Relaxed structures: Al0.8125Ga0.1875As/Al0.125Ga0.875As0.8125P0.1875 on GaAs(001)

Each layer is strained to the substrate's lattice, and an alloy is one quasirandom cell.

A superlattice of the two layers (Al23As43Ga25P5), relaxed in r2SCAN:
96
Lattice="7.9917 0 0 0 7.9917 0 0 0 33.7608" pbc="T T T"
Al 0.014 4.002 0.719
Ga 3.985 4.042 0.689
Al 3.995 7.944 0.702
Al 0.001 7.987 0.74
As 2.005 4.006 2.136
As 5.989 4.004 2.115
As 2.01 7.982 2.136
As 5.983 7.986 2.133
Al 2.01 1.999 3.542
Al 5.982 2.003 3.54
Al 2 5.993 3.557
Ga 5.992 5.99 3.556
As 7.991 2 4.95
As 3.997 1.997 4.97
As 0.003 5.993 4.973
As 3.994 5.998 4.976
Al 3.999 0.003 6.394
Al 7.99 0.006 6.382
Ga 3.998 3.996 6.39
Al 7.99 3.992 6.38
As 1.997 0.001 7.806
As 5.996 0.002 7.808
As 1.993 3.996 7.806
As 5.999 3.995 7.807
Al 1.999 2 9.226
Al 5.993 2 9.225
Al 1.999 5.992 9.225
Al 5.994 5.993 9.224
As 3.998 1.996 10.643
As 7.99 2.001 10.642
As 3.997 5.996 10.643
As 7.991 5.992 10.642
Al 0 0 12.058
Al 3.996 0 12.066
Ga 4 3.995 12.068
Al 7.988 3.997 12.061
As 1.995 0.003 13.477
As 5.997 0.006 13.477
As 1.993 3.992 13.477
As 5.998 3.99 13.497
Al 1.992 1.999 14.899
Al 5.998 1.987 14.917
Al 1.997 5.991 14.883
Ga 5.993 6.003 14.903
As 0.007 1.986 16.337
As 3.988 1.987 16.311
As 0.011 6.004 16.311
As 3.984 6.002 16.306
Ga 3.999 3.997 17.707
Ga 7.988 4.01 17.727
Ga 3.95 7.988 17.744
Al 0.044 7.977 17.761
As 2.008 4.006 19.121
As 5.983 4.003 19.143
P 2.006 7.979 19.12
As 5.985 7.981 19.118
Ga 2.003 1.953 20.472
Al 5.987 1.981 20.522
Ga 2.046 6.037 20.511
Ga 5.942 6.006 20.561
As 0.014 1.979 21.9
As 3.98 1.983 21.91
As 0.015 6.009 21.901
P 3.978 6.011 21.911
Ga 0.012 3.997 23.287
Ga 3.983 4.042 23.256
Ga 3.948 7.948 23.306
Ga 0.049 7.988 23.335
As 2.005 4.004 24.688
As 5.986 4.004 24.684
P 2.004 7.982 24.688
As 5.989 7.984 24.683
Ga 2.004 1.952 26.046
Ga 5.988 1.99 26.092
Ga 1.997 6.038 26.058
Ga 5.996 6.003 26.105
As 0.016 1.979 27.493
As 3.98 1.982 27.489
As 0.018 6.014 27.494
As 3.979 6.011 27.491
Ga 3.95 0 28.929
Ga 0.013 4.004 28.882
Ga 3.983 3.996 28.875
Al 0.046 7.984 28.941
As 2.005 4.002 30.303
As 5.987 4.001 30.281
P 2.006 7.983 30.305
As 5.987 7.986 30.299
Ga 2.003 1.953 31.658
Al 5.991 2 31.686
Ga 2.046 6.036 31.694
Ga 5.945 5.991 31.717
As 0.005 1.991 33.086
As 3.993 1.991 33.087
As 0.006 6.002 33.08
P 3.99 6.001 33.082
